Relaxed structures: Fd-3m YRh2(111) on P63/mmc Mg(0001)

1 cell of YRh2(111) on 3 of Mg(0001), with [1-10] along [1-100]; the film is strained by +2.9% and +2.9% in the plane and −2.3% along its normal. The learned potential PET-MAD placed the film on the substrate, for up to three pairs of terminations. DFT then relaxed up to 6 Å on each side of the interface, with the rest of the substrate held and the rest of the film rigid, and the same atoms of each slab alone.

The interface (15 Mg, 12 Rh and 6 Y atoms), relaxed in r2SCAN+rVV10:
33
Lattice="0 5.4417 0 -4.7126 -2.7208 0 0 0 38.4" pbc="T T F"
Mg -3.142 -1.814 7.057
Mg -1.571 0.907 7.057
Mg 0 3.628 7.057
Mg -4.711 -0.908 9.674
Mg -3.14 1.813 9.674
Mg -1.57 4.534 9.674
Mg -3.142 -1.814 12.271
Mg -1.571 0.907 12.271
Mg 0 3.628 12.271
Mg -0.012 1.817 14.795
Mg -1.581 -0.902 14.877
Mg -3.154 1.816 14.87
Mg -3.231 -1.841 17.474
Mg -4.652 0.847 17.492
Mg -1.556 0.983 17.48
Rh -0.012 1.798 19.485
Y -1.597 -0.921 20.118
Rh -3.963 0.451 21.633
Rh -1.602 1.782 21.623
Rh -3.935 3.163 21.63
Y -1.593 -0.917 23.266
Rh -3.164 1.797 23.732
Y -0.024 1.802 24.167
Rh -2.376 0.444 25.83
Rh -2.378 3.164 25.825
Rh -0.022 4.524 25.827
Y -0.022 1.804 27.442
Rh -1.593 -0.92 28.004
Y -3.163 1.805 28.29
Rh -3.197 -0.923 30.035
Rh -0.778 0.469 30.032
Rh -0.783 3.13 30.032
Y -3.141 1.8 31.377

The strained slab of Fd-3m YRh2(111) alone (12 Rh and 6 Y atoms), relaxed in r2SCAN+rVV10:
18
Lattice="0 5.4417 0 -4.7126 -2.7208 0 0 0 25.6" pbc="T T F"
Rh -0.034 1.785 6.901
Y -1.596 4.518 7.334
Rh -3.949 0.448 8.949
Rh -1.6 1.811 8.944
Rh -3.94 3.163 8.944
Y -1.597 -0.92 10.557
Rh -3.171 1.794 11.048
Y -0.025 1.802 11.502
Rh -2.38 0.445 13.155
Rh -2.382 3.165 13.15
Rh -0.026 4.525 13.153
Y -0.026 1.806 14.768
Rh -1.597 -0.918 15.329
Y -3.167 1.806 15.616
Rh -3.201 -0.921 17.361
Rh -0.782 0.47 17.357
Rh -0.787 3.132 17.358
Y -3.145 1.801 18.703

The interface (15 Mg, 12 Rh and 6 Y atoms), relaxed in r2SCAN+rVV10:
33
Lattice="0 5.4417 0 -4.7126 -2.7208 0 0 0 38.4" pbc="T T F"
Mg -3.142 -1.814 7.619
Mg -1.571 0.907 7.619
Mg 0 3.628 7.619
Mg -4.711 -0.908 10.235
Mg -3.14 1.813 10.235
Mg -1.57 4.534 10.235
Mg -3.142 -1.814 12.832
Mg -1.571 0.907 12.832
Mg 0 3.628 12.832
Mg -0.008 1.816 15.311
Mg -1.577 -0.902 15.354
Mg -3.147 1.815 15.568
Mg -3.167 -1.544 17.966
Mg -1.313 0.776 17.971
Mg -0.231 3.456 17.964
Rh -0.005 1.807 20.229
Y -3.147 1.797 20.288
Y -1.576 4.516 21.077
Rh -3.954 -2.25 22.527
Rh -3.942 0.413 22.532
Rh -1.536 1.805 22.533
Y -1.573 4.531 24.276
Rh -3.141 1.814 24.62
Y -0.007 1.804 25.139
Rh -2.38 0.47 26.78
Rh -4.677 1.8 26.782
Rh -2.378 3.128 26.777
Y -0.005 1.797 28.378
Rh -1.575 4.518 28.796
Y -3.149 1.797 29.716
Rh -3.17 -0.927 30.803
Rh -0.78 0.458 30.802
Rh -0.784 3.138 30.806

The strained slab of Fd-3m YRh2(111) alone (12 Rh and 6 Y atoms), relaxed in r2SCAN+rVV10:
18
Lattice="0 5.4417 0 -4.7126 -2.7208 0 0 0 24" pbc="T T F"
Y -3.144 1.8 6.569
Rh -4.711 -0.905 6.926
Y -1.579 4.512 7.689
Rh -3.942 -2.27 9.066
Rh -3.935 0.434 9.073
Rh -1.562 1.8 9.069
Y -1.575 -0.907 10.839
Rh -3.145 1.812 11.161
Y -0.008 1.812 11.692
Rh -2.38 0.478 13.333
Rh -4.678 1.808 13.335
Rh -2.379 3.136 13.33
Y -0.006 1.805 14.931
Rh -1.576 4.526 15.348
Y -3.15 1.804 16.269
Rh -3.17 -0.919 17.356
Rh -0.78 0.466 17.355
Rh -0.785 3.146 17.359

The interface (15 Mg, 12 Rh and 6 Y atoms), relaxed in r2SCAN+rVV10:
33
Lattice="0 5.4417 0 -4.7126 -2.7208 0 0 0 38.4" pbc="T T F"
Mg -3.142 -1.814 6.861
Mg -1.571 0.907 6.861
Mg 0 3.628 6.861
Mg -4.711 -0.908 9.477
Mg -3.14 1.813 9.477
Mg -1.57 4.534 9.477
Mg -3.142 -1.814 12.074
Mg -1.571 0.907 12.074
Mg 0 3.628 12.074
Mg -3.164 1.856 14.573
Mg -1.541 4.487 14.562
Mg -4.674 -0.887 15.066
Mg -2.207 0.52 16.985
Mg -0.461 3.342 18.712
Mg -3.592 3.356 18.768
Y -2.03 0.623 19.954
Rh -4.38 1.999 21.137
Rh -4.384 -0.724 21.155
Rh -2.022 3.349 21.156
Y -2.015 0.65 22.935
Rh -3.598 3.353 23.236
Y -0.452 3.361 23.763
Rh -2.809 -0.717 25.367
Rh -0.453 0.643 25.369
Rh -2.807 2.005 25.372
Y -0.453 3.364 27.04
Rh -2.023 0.64 27.482
Y -3.594 3.364 27.948
Rh -1.24 -0.709 29.613
Rh -3.581 0.628 29.612
Rh -1.246 1.99 29.612
Y -3.593 3.357 31.145
Rh -0.448 3.359 31.625

The strained slab of Fd-3m YRh2(111) alone (12 Rh and 6 Y atoms), relaxed in r2SCAN+rVV10:
18
Lattice="0 5.4417 0 -4.7126 -2.7208 0 0 0 25.6" pbc="T T F"
Y -2.023 0.608 6.903
Rh -4.379 -0.703 8.267
Rh -4.383 1.986 8.262
Rh -1.997 3.35 8.269
Y -2.01 0.653 9.963
Rh -3.587 3.363 10.315
Y -0.443 3.368 10.848
Rh -2.8 -0.713 12.443
Rh -0.445 0.647 12.445
Rh -2.798 2.009 12.447
Y -0.444 3.368 14.116
Rh -2.014 0.644 14.557
Y -3.585 3.368 15.023
Rh -1.231 -0.706 16.688
Rh -3.572 0.632 16.687
Rh -1.238 1.994 16.688
Y -3.584 3.361 18.22
Rh -0.439 3.362 18.701
